Relaxed structures: Pnma NdRhO3(001) on F-43m GaAs(110)

1 cell of NdRhO3(001) on 2 of GaAs(110), with [100] along [001]; the film is strained by +2.9% and −3.0% in the plane and +0.6% along its normal. The learned potential PET-MAD placed the film on the substrate, for up to three pairs of terminations. DFT then relaxed up to 6 Å on each side of the interface, with the rest of the substrate held and the rest of the film rigid, and the same atoms of each slab alone.

The interface (24 As, 24 Ga, 18 Nd, 54 O and 18 Rh atoms), relaxed in r2SCAN+rVV10:
138
Lattice="0 5.6497 0 -7.9899 0 0 0 0 60.48" pbc="T T F"
As -4.003 1.229 6.62
As -0.008 1.229 6.62
Ga -6 2.421 7.289
Ga -2.005 2.421 7.289
Ga -3.996 0.015 8.774
Ga -0.001 0.015 8.774
As -5.995 4.246 8.873
As -2 4.246 8.873
As -3.996 1.387 10.839
As -0.001 1.387 10.839
Ga -5.992 2.811 10.871
Ga -1.998 2.811 10.871
Ga -3.995 0 12.853
Ga 0 0 12.853
As -5.992 4.237 12.853
As -1.998 4.237 12.853
As -3.995 1.412 14.85
As 0 1.412 14.85
Ga -5.992 2.825 14.85
Ga -1.998 2.825 14.85
Ga -3.995 0 16.848
Ga 0 0 16.848
As -5.992 4.237 16.848
As -1.998 4.237 16.848
As -3.995 1.412 18.845
As 0 1.412 18.845
Ga -5.992 2.825 18.845
Ga -1.998 2.825 18.845
Ga -3.995 0 20.843
Ga 0 0 20.843
As -5.992 4.237 20.843
As -1.998 4.237 20.843
As -3.995 1.412 22.84
As 0 1.412 22.84
Ga -5.992 2.825 22.84
Ga -1.998 2.825 22.84
As -5.954 4.28 24.817
Ga -0.035 5.575 24.77
Ga -3.949 0.042 24.87
As -2.026 4.181 24.898
As -0.014 1.439 26.648
Ga -6.025 2.76 26.709
As -4.011 1.412 26.929
Ga -1.989 2.795 26.991
Ga -7.667 0.134 28.607
Ga -4.024 5.318 28.683
As -6.053 3.979 28.824
As -1.762 4.434 28.809
O -6.864 1.09 30.023
O -2.107 1.359 30.223
O -4.25 5.434 30.599
Nd -0.398 2.564 31.111
Rh -6.31 5.11 31.114
Rh -2.207 5.208 31.142
Nd -4.221 2.026 31.246
O -0.253 4.902 31.749
O -5.759 3.469 32.238
O -2.697 3.468 32.234
O -5.834 0.643 32.78
O -2.725 0.635 32.855
O -0.279 2.147 33.357
Nd -4.281 4.782 33.76
Rh -6.26 2.317 33.866
Rh -2.285 2.319 33.888
Nd -0.276 5.508 34.004
O -4.273 2.462 34.433
O -6.694 4.031 34.907
O -1.837 4.029 34.919
O -6.707 1.195 35.53
O -1.864 1.212 35.555
O -4.271 5.226 36.046
Nd -0.287 2.698 36.467
Rh -6.257 5.14 36.58
Rh -2.26 5.142 36.579
Nd -4.233 1.938 36.691
O -0.249 5.063 37.115
O -5.859 3.381 37.57
O -2.645 3.444 37.605
O -2.641 0.618 38.245
O -5.855 0.561 38.276
O -0.249 2.242 38.732
Nd -4.233 4.762 39.157
Rh -6.256 2.317 39.268
Rh -2.262 2.315 39.266
Nd -0.287 5.525 39.376
O -4.271 2.401 39.802
O -1.877 4.012 40.296
O -6.66 4.073 40.259
O -1.88 1.187 40.929
O -6.663 1.244 40.963
O -4.271 5.226 41.421
Nd -0.287 2.698 41.843
Rh -6.257 5.14 41.956
Rh -2.26 5.142 41.955
Nd -4.233 1.938 42.067
O -0.249 5.063 42.491
O -5.859 3.381 42.946
O -2.645 3.444 42.98
O -2.641 0.618 43.62
O -5.855 0.561 43.652
O -0.249 2.242 44.108
Nd -4.233 4.762 44.532
Rh -6.256 2.317 44.643
Rh -2.262 2.315 44.642
Nd -0.287 5.525 44.752
O -4.271 2.401 45.178
O -6.66 4.073 45.635
O -1.877 4.012 45.671
O -6.663 1.244 46.339
O -1.88 1.187 46.304
O -4.271 5.226 46.797
Nd -0.287 2.698 47.218
Rh -6.257 5.14 47.332
Rh -2.26 5.142 47.331
Nd -4.233 1.938 47.443
O -0.249 5.063 47.866
O -5.859 3.381 48.321
O -2.645 3.444 48.356
O -5.84 0.59 49.021
O -2.644 0.585 49.015
O -0.269 2.216 49.512
Rh -6.279 2.31 50.065
Rh -2.257 2.295 50.075
Nd -4.24 4.838 50.053
Nd -0.264 5.527 50.188
O -4.263 2.428 50.6
O -6.455 4.124 50.923
O -1.7 3.887 51.144
O -1.954 1.121 51.737
O -6.749 1.198 51.767
O -4.371 5.315 52.506
Rh -6.453 4.94 52.715
Rh -2.375 4.927 52.683
Nd -4.457 2.136 52.902
Nd -0.451 2.519 53.042
O -0.384 5.014 53.247
O -6.285 3.267 53.748
O -2.612 3.254 53.737

The strained slab of Pnma NdRhO3(001) alone (18 Nd, 54 O and 18 Rh atoms), relaxed in r2SCAN+rVV10:
90
Lattice="0 5.6497 0 -7.9899 0 0 0 0 38.4" pbc="T T F"
O -6.246 1.453 7.514
O -1.91 1.493 7.567
O -4.134 5.367 7.963
Nd -4.086 2.109 8.291
Nd -0.06 2.574 8.35
Rh -6.076 5.391 8.513
Rh -2.166 5.415 8.573
O -0.16 4.984 8.783
O -5.74 3.494 9.479
O -2.662 3.6 9.537
O -2.879 0.771 10.097
O -6.032 0.516 10.307
O -0.271 2.17 10.581
Nd -4.271 4.755 11.019
Rh -6.238 2.336 11.132
Rh -2.275 2.368 11.126
Nd -0.259 5.495 11.205
O -4.26 2.477 11.719
O -6.721 4.018 12.191
O -1.828 4.043 12.184
O -6.716 1.212 12.801
O -1.839 1.195 12.771
O -4.273 5.233 13.309
Nd -0.29 2.704 13.731
Rh -6.259 5.147 13.844
Rh -2.263 5.149 13.843
Nd -4.236 1.944 13.955
O -0.252 5.07 14.379
O -5.862 3.388 14.834
O -2.648 3.451 14.868
O -5.858 0.568 15.54
O -2.643 0.625 15.508
O -0.251 2.249 15.996
Nd -4.235 4.769 16.42
Rh -6.258 2.324 16.531
Rh -2.264 2.322 16.53
Nd -0.289 5.531 16.64
O -4.274 2.408 17.066
O -6.662 4.08 17.523
O -1.879 4.019 17.559
O -1.882 1.194 18.192
O -6.665 1.251 18.227
O -4.273 5.233 18.685
Nd -0.29 2.704 19.106
Rh -6.259 5.147 19.22
Rh -2.263 5.149 19.218
Nd -4.236 1.944 19.331
O -0.252 5.07 19.754
O -5.862 3.388 20.209
O -2.648 3.451 20.244
O -5.858 0.568 20.916
O -2.643 0.625 20.884
O -0.251 2.249 21.372
Nd -4.235 4.769 21.796
Rh -6.258 2.324 21.907
Rh -2.264 2.322 21.905
Nd -0.289 5.531 22.016
O -4.274 2.408 22.441
O -1.879 4.019 22.935
O -6.662 4.08 22.899
O -1.882 1.194 23.568
O -6.665 1.251 23.602
O -4.273 5.233 24.061
Nd -0.29 2.704 24.482
Rh -6.259 5.147 24.595
Rh -2.263 5.149 24.594
Nd -4.236 1.944 24.706
O -0.252 5.07 25.13
O -5.862 3.388 25.585
O -2.648 3.451 25.619
O -5.843 0.597 26.285
O -2.647 0.592 26.279
O -0.271 2.222 26.775
Rh -6.282 2.317 27.329
Rh -2.26 2.302 27.338
Nd -4.243 4.845 27.317
Nd -0.267 5.534 27.451
O -4.266 2.435 27.864
O -6.457 4.131 28.187
O -1.703 3.894 28.407
O -1.956 1.128 29.001
O -6.751 1.205 29.03
O -4.374 5.321 29.77
Rh -2.377 4.934 29.946
Rh -6.456 4.947 29.978
Nd -4.459 2.142 30.166
Nd -0.454 2.525 30.306
O -0.386 5.021 30.511
O -6.287 3.274 31.012
O -2.614 3.261 31
